Relaxed structures: Fm-3m NaCl(110) on I-42d CuBSe2(101)

4 cells of NaCl(110) on 3 of CuBSe2(101), with [1-11] along [1-3-1]; the film is strained by +0.8% and −1.0% in the plane and +0.0% along its normal. The learned potential PET-MAD placed the film on the substrate, for up to three pairs of terminations. DFT then relaxed up to 6 Å on each side of the interface, with the rest of the substrate held and the rest of the film rigid, and the same atoms of each slab alone.

The interface (24 B, 40 Cl, 24 Cu, 40 Na and 48 Se atoms), relaxed in r2SCAN+rVV10:
176
Lattice="7.91 5.4954 0 -7.91 5.4954 0 0 0 50.4" pbc="T T F"
Se -3.991 6.02 6.626
Se 1.282 6.02 6.626
Se 6.555 6.02 6.626
Se -1.547 3.812 7.324
Se 3.727 3.812 7.324
Se 1.09 9.307 7.324
B -2.347 1.992 7.509
B -4.984 7.487 7.509
B 0.29 7.487 7.509
B -2.644 5.412 8.044
B 2.629 5.412 8.044
B -0.008 10.907 8.044
Se 1.237 1.632 8.439
Se -1.399 7.128 8.439
Se 3.874 7.128 8.439
Cu -0.058 3.471 9.171
Cu -2.695 8.966 9.171
Cu 2.579 8.966 9.171
Se -3.705 5.069 9.798
Se 1.568 5.069 9.798
Se 6.841 5.069 9.798
Cu -5.27 6.785 10.331
Cu 0.004 6.785 10.331
Cu 5.277 6.785 10.331
Se -1.321 3.096 11.147
Se 3.953 3.096 11.147
Se 1.316 8.592 11.147
B -2.639 4.658 11.522
B 2.634 4.658 11.522
B -0.002 10.153 11.522
Se 1.075 0.86 12.09
Se -1.562 6.356 12.09
Se 3.712 6.356 12.09
B 0 2.55 12.668
B -2.637 8.046 12.668
B 2.637 8.046 12.668
Se -3.955 4.124 13.033
Se 1.318 4.124 13.033
Se -1.318 9.619 13.033
Cu -5.273 5.931 13.825
Cu 0 5.931 13.825
Cu 5.273 5.931 13.825
Se -1.075 2.125 14.403
Se -3.712 7.621 14.403
Se 1.562 7.621 14.403
Cu -2.637 3.815 14.982
Cu 2.637 3.815 14.982
Cu 0 9.311 14.982
Se -6.592 5.622 15.774
Se -1.318 5.622 15.774
Se 3.955 5.622 15.774
B 0 1.7 16.138
B -2.637 7.196 16.138
B 2.637 7.196 16.138
Se -4.198 3.39 16.717
Se 1.075 3.39 16.717
Se -1.562 8.886 16.717
B -5.273 5.08 17.295
B 0 5.08 17.295
B 5.273 5.08 17.295
Se -1.318 1.158 17.66
Se -3.955 6.654 17.66
Se 1.318 6.654 17.66
Cu -2.637 2.965 18.452
Cu 2.637 2.965 18.452
Cu 0 8.461 18.452
Se -6.361 4.649 19.029
Se -1.089 4.667 19.022
Se 4.183 4.671 19.023
Cu -0.01 0.833 19.613
Cu -2.673 6.332 19.645
Cu 2.576 6.328 19.668
Se 1.294 2.664 20.36
Se 3.939 8.143 20.361
Se -1.33 8.157 20.359
B -0.019 4.218 20.75
B 5.265 4.207 20.739
B -5.297 4.195 20.77
Se -4.269 5.908 21.345
Se 6.344 5.894 21.327
Se 0.988 5.929 21.397
B -2.679 2.085 21.878
B 2.551 2.124 21.907
B -0.13 7.633 21.955
Se 3.933 3.673 22.24
Se -1.34 3.667 22.253
Se 1.304 9.167 22.329
Cu -2.47 5.652 22.73
Cu 2.853 5.696 22.7
Cu 0.22 0.214 22.79
Se 1.755 1.714 23.747
Se 4.448 7.102 23.671
Se -1.065 7.219 23.712
Cu 0.163 3.357 24.007
Cu 2.922 8.837 23.98
Cu -2.673 8.806 24.2
Cl 3.996 4.072 25.992
Na -4.206 6.827 25.995
Na -0.23 1.333 26.131
Cl -4.308 4.146 26.07
Cl -0.195 4.17 26.104
Cl -0.134 9.703 26.198
Na 3.813 6.825 26.33
Na -0.097 6.982 26.274
Cl 1.81 1.421 28.039
Na -2.202 4.144 27.994
Na 1.84 4.104 27.989
Na 5.82 4.117 28.043
Cl -2.183 6.86 28.025
Cl 1.835 6.85 28.115
Cl 5.774 6.904 28.11
Na 1.764 9.667 28.077
Na -0.15 1.397 30.04
Cl -4.133 4.14 30.018
Cl -0.174 4.14 30.002
Cl 3.793 4.141 30.002
Na -4.129 6.891 30.017
Na -0.197 6.871 30.046
Na 3.796 6.887 30.083
Cl -0.172 9.624 30.063
Cl 1.807 1.39 32.001
Na -2.148 4.138 32.001
Na 1.807 4.138 32.001
Na 5.762 4.138 32.001
Cl -2.148 6.885 32.001
Cl 1.807 6.885 32.001
Cl 5.762 6.885 32.001
Na 1.807 9.633 32.001
Na -0.171 1.39 33.964
Cl -4.126 4.138 33.964
Cl -0.171 4.138 33.964
Cl 3.784 4.138 33.964
Na -4.126 6.885 33.964
Na -0.171 6.885 33.964
Na 3.784 6.885 33.964
Cl -0.171 9.633 33.964
Cl 1.807 1.39 35.926
Na -2.148 4.138 35.926
Na 1.807 4.138 35.926
Na 5.762 4.138 35.926
Cl -2.148 6.885 35.926
Cl 1.807 6.885 35.926
Cl 5.762 6.885 35.926
Na 1.807 9.633 35.926
Na -0.171 1.39 37.889
Cl -4.126 4.138 37.889
Cl -0.171 4.138 37.889
Cl 3.784 4.138 37.889
Na -4.126 6.885 37.889
Na -0.171 6.885 37.889
Na 3.784 6.885 37.889
Cl -0.171 9.633 37.889
Na -2.152 4.138 39.819
Na 1.803 4.138 39.819
Na 5.758 4.138 39.819
Na 1.803 9.634 39.819
Cl 1.808 1.39 39.868
Cl -2.147 6.885 39.868
Cl 1.808 6.885 39.868
Cl 5.763 6.885 39.868
Cl -4.127 4.139 41.789
Cl -0.172 4.139 41.789
Cl 3.783 4.139 41.789
Cl -0.172 9.634 41.789
Na -0.164 1.392 41.887
Na -4.119 6.888 41.887
Na -0.164 6.888 41.887
Na 3.791 6.888 41.887
Na -2.153 4.14 43.597
Na 1.802 4.14 43.597
Na 5.757 4.14 43.597
Na 1.802 9.636 43.597
Cl 1.812 1.39 43.804
Cl -2.143 6.886 43.804
Cl 1.812 6.886 43.804
Cl 5.767 6.886 43.804

The strained slab of Fm-3m NaCl(110) alone (40 Cl and 40 Na atoms), relaxed in r2SCAN+rVV10:
80
Lattice="7.91 5.4954 0 -7.91 5.4954 0 0 0 32" pbc="T T F"
Cl -4.123 4.139 7.137
Cl -0.171 4.138 7.143
Cl 3.785 4.139 7.137
Cl -0.17 9.634 7.138
Na -0.18 1.391 7.339
Na -4.133 6.889 7.345
Na -0.182 6.891 7.342
Na 3.776 6.89 7.343
Na 1.807 4.141 9.047
Na 1.81 9.637 9.048
Na -2.141 4.136 9.05
Na 5.761 4.14 9.051
Cl 1.801 1.394 9.156
Cl -2.155 6.89 9.159
Cl 1.8 6.891 9.156
Cl 5.756 6.885 9.156
Na -0.177 1.396 11.133
Cl -4.127 4.14 11.082
Cl -0.174 4.141 11.084
Cl 3.783 4.141 11.084
Na -4.13 6.888 11.132
Na -0.175 6.888 11.132
Na 3.779 6.889 11.131
Cl -0.169 9.638 11.085
Cl 1.804 1.395 13.061
Na -2.151 4.142 13.061
Na 1.804 4.142 13.061
Na 5.759 4.142 13.061
Cl -2.151 6.89 13.061
Cl 1.804 6.89 13.061
Cl 5.759 6.89 13.061
Na 1.804 9.638 13.061
Na -0.173 1.394 15.023
Cl -4.128 4.142 15.023
Cl -0.174 4.142 15.023
Cl 3.781 4.142 15.023
Na -4.128 6.89 15.023
Na -0.173 6.89 15.023
Na 3.781 6.89 15.023
Cl -0.173 9.638 15.023
Cl 1.804 1.395 16.986
Na -2.151 4.142 16.986
Na 1.804 4.142 16.986
Na 5.759 4.142 16.986
Cl -2.151 6.89 16.986
Cl 1.804 6.89 16.986
Cl 5.759 6.89 16.986
Na 1.804 9.638 16.986
Na -0.173 1.394 18.948
Cl -4.128 4.142 18.948
Cl -0.174 4.142 18.948
Cl 3.781 4.142 18.948
Na -4.128 6.89 18.948
Na -0.173 6.89 18.948
Na 3.781 6.89 18.948
Cl -0.173 9.638 18.948
Cl 1.805 1.395 20.928
Na -2.155 4.143 20.879
Na 1.8 4.143 20.879
Na 5.755 4.143 20.879
Cl -2.15 6.89 20.928
Cl 1.805 6.89 20.928
Cl 5.76 6.89 20.928
Na 1.8 9.638 20.879
Cl -4.13 4.143 22.848
Cl -0.175 4.143 22.848
Cl 3.78 4.143 22.848
Cl -0.175 9.638 22.848
Na -0.167 1.397 22.946
Na -4.122 6.892 22.946
Na -0.167 6.892 22.946
Na 3.788 6.892 22.946
Na -2.156 4.145 24.656
Na 1.799 4.145 24.656
Na 5.754 4.145 24.656
Na 1.799 9.64 24.656
Cl 1.809 1.395 24.863
Cl -2.146 6.89 24.863
Cl 1.809 6.89 24.863
Cl 5.764 6.89 24.863

The interface (24 B, 40 Cl, 24 Cu, 40 Na and 48 Se atoms), relaxed in r2SCAN+rVV10:
176
Lattice="7.91 5.4954 0 -7.91 5.4954 0 0 0 51.2" pbc="T T F"
Se -3.314 2.655 6.83
Se 1.959 2.655 6.83
Se -0.678 8.151 6.83
Cu 0.083 1.523 7.1
Cu -2.554 7.018 7.1
Cu 2.72 7.018 7.1
Cu -5.023 3.924 7.882
Cu 0.25 3.924 7.882
Cu 5.524 3.924 7.882
Se -4.029 6.006 8.432
Se 1.244 6.006 8.432
Se 6.517 6.006 8.432
B -2.696 2.156 8.73
B 2.577 2.156 8.73
B -0.06 7.652 8.73
Se -1.565 3.82 9.359
Se 3.709 3.82 9.359
Se 1.072 9.315 9.359
B 0.003 0.025 9.928
B -2.634 5.52 9.928
B 2.639 5.52 9.928
Se 1.303 1.599 10.295
Se -1.333 7.095 10.295
Se 3.94 7.095 10.295
Cu -0.002 3.41 11.085
Cu -2.639 8.906 11.085
Cu 2.634 8.906 11.085
Se -3.711 5.089 11.66
Se 1.562 5.089 11.66
Se 6.835 5.089 11.66
Cu -5.273 6.781 12.235
Cu 0 6.781 12.235
Cu 5.273 6.781 12.235
Se -1.318 3.092 13.026
Se 3.955 3.092 13.026
Se 1.318 8.588 13.026
B -2.637 4.666 13.391
B 2.637 4.666 13.391
B 0 10.161 13.391
Se 1.075 0.86 13.97
Se -1.562 6.356 13.97
Se 3.712 6.356 13.97
B 0 2.55 14.548
B -2.637 8.046 14.548
B 2.637 8.046 14.548
Se -3.955 4.124 14.913
Se 1.318 4.124 14.913
Se -1.318 9.619 14.913
Cu -5.273 5.931 15.705
Cu 0 5.931 15.705
Cu 5.273 5.931 15.705
Se -1.075 2.125 16.283
Se -3.712 7.621 16.283
Se 1.562 7.621 16.283
Cu -2.637 3.815 16.861
Cu 2.637 3.815 16.861
Cu 0 9.311 16.861
Se -6.592 5.622 17.653
Se -1.318 5.622 17.653
Se 3.955 5.622 17.653
B 0 1.7 18.018
B -2.637 7.196 18.018
B 2.637 7.196 18.018
Se -4.198 3.39 18.596
Se 1.075 3.39 18.596
Se -1.562 8.886 18.596
B -5.284 5.087 19.167
B -0.009 5.087 19.161
B 5.262 5.087 19.165
Se -1.332 1.159 19.541
Se 1.31 6.648 19.542
Se -3.967 6.653 19.541
Cu -2.659 2.958 20.397
Cu 2.61 2.951 20.397
Cu -0.01 8.451 20.368
Se -6.362 4.682 20.882
Se -1.074 4.683 20.877
Se 4.193 4.676 20.881
Cu -0.084 0.795 21.525
Cu -2.71 6.289 21.518
Cu 2.537 6.264 21.535
Se -1.401 8.114 22.244
Se 3.824 8.104 22.244
Se 1.209 2.62 22.269
B -5.304 4.341 22.625
B 5.262 4.344 22.614
B -0.023 4.353 22.627
B -2.382 2.244 23.131
B 2.917 2.236 23.148
B 0.266 7.73 23.201
Se -4.19 5.915 23.347
Se 1.079 5.915 23.393
Se 6.342 5.93 23.362
Se 3.943 3.695 24.023
Se -1.417 3.754 23.986
Se 1.263 9.229 24.053
Cl -0.87 6.924 26.541
Cl 3.146 6.887 26.608
Cl -4.905 6.908 26.714
Cl -0.853 1.385 26.776
Na -4.858 4.138 26.781
Na -0.877 9.674 26.797
Na -0.849 4.132 26.882
Na 3.08 4.171 26.879
Na -2.846 6.904 28.531
Na 1.115 6.91 28.515
Na 1.1 1.397 28.641
Cl -2.869 4.165 28.638
Na 5.051 6.899 28.591
Cl 5.071 4.142 28.666
Cl 1.107 4.175 28.689
Cl 1.102 9.627 28.65
Cl -0.881 1.407 30.628
Na -4.832 4.152 30.631
Na -0.886 4.157 30.644
Na 3.089 4.153 30.65
Cl -4.821 6.899 30.613
Cl -0.874 6.897 30.575
Cl 3.078 6.901 30.594
Na -0.87 9.643 30.635
Na 1.103 1.405 32.583
Cl -2.852 4.152 32.583
Cl 1.103 4.152 32.583
Cl 5.058 4.152 32.583
Na -2.852 6.9 32.583
Na 1.103 6.9 32.583
Na 5.058 6.9 32.583
Cl 1.103 9.648 32.583
Cl -0.875 1.405 34.545
Na -4.83 4.152 34.545
Na -0.875 4.152 34.545
Na 3.08 4.152 34.545
Cl -4.83 6.9 34.545
Cl -0.875 6.9 34.545
Cl 3.08 6.9 34.545
Na -0.875 9.648 34.545
Na 1.103 1.405 36.508
Cl -2.852 4.152 36.508
Cl 1.103 4.152 36.508
Cl 5.058 4.152 36.508
Na -2.852 6.9 36.508
Na 1.103 6.9 36.508
Na 5.058 6.9 36.508
Cl 1.103 9.648 36.508
Cl -0.875 1.405 38.47
Na -4.83 4.152 38.47
Na -0.875 4.152 38.47
Na 3.08 4.152 38.47
Cl -4.83 6.9 38.47
Cl -0.875 6.9 38.47
Cl 3.08 6.9 38.47
Na -0.875 9.648 38.47
Na 1.099 1.405 40.4
Cl -2.851 4.152 40.45
Cl 1.104 4.152 40.45
Cl 5.059 4.152 40.45
Na -2.856 6.901 40.4
Na 1.099 6.901 40.4
Na 5.054 6.901 40.4
Cl 1.104 9.648 40.45
Cl -0.876 1.406 42.37
Cl -4.831 6.901 42.37
Cl -0.876 6.901 42.37
Cl 3.079 6.901 42.37
Na -4.823 4.155 42.468
Na -0.868 4.155 42.468
Na 3.087 4.155 42.468
Na -0.868 9.65 42.468
Na 1.098 1.407 44.178
Na -2.857 6.903 44.178
Na 1.098 6.903 44.178
Na 5.053 6.903 44.178
Cl -2.847 4.153 44.385
Cl 1.108 4.153 44.385
Cl 5.063 4.153 44.385
Cl 1.108 9.648 44.385
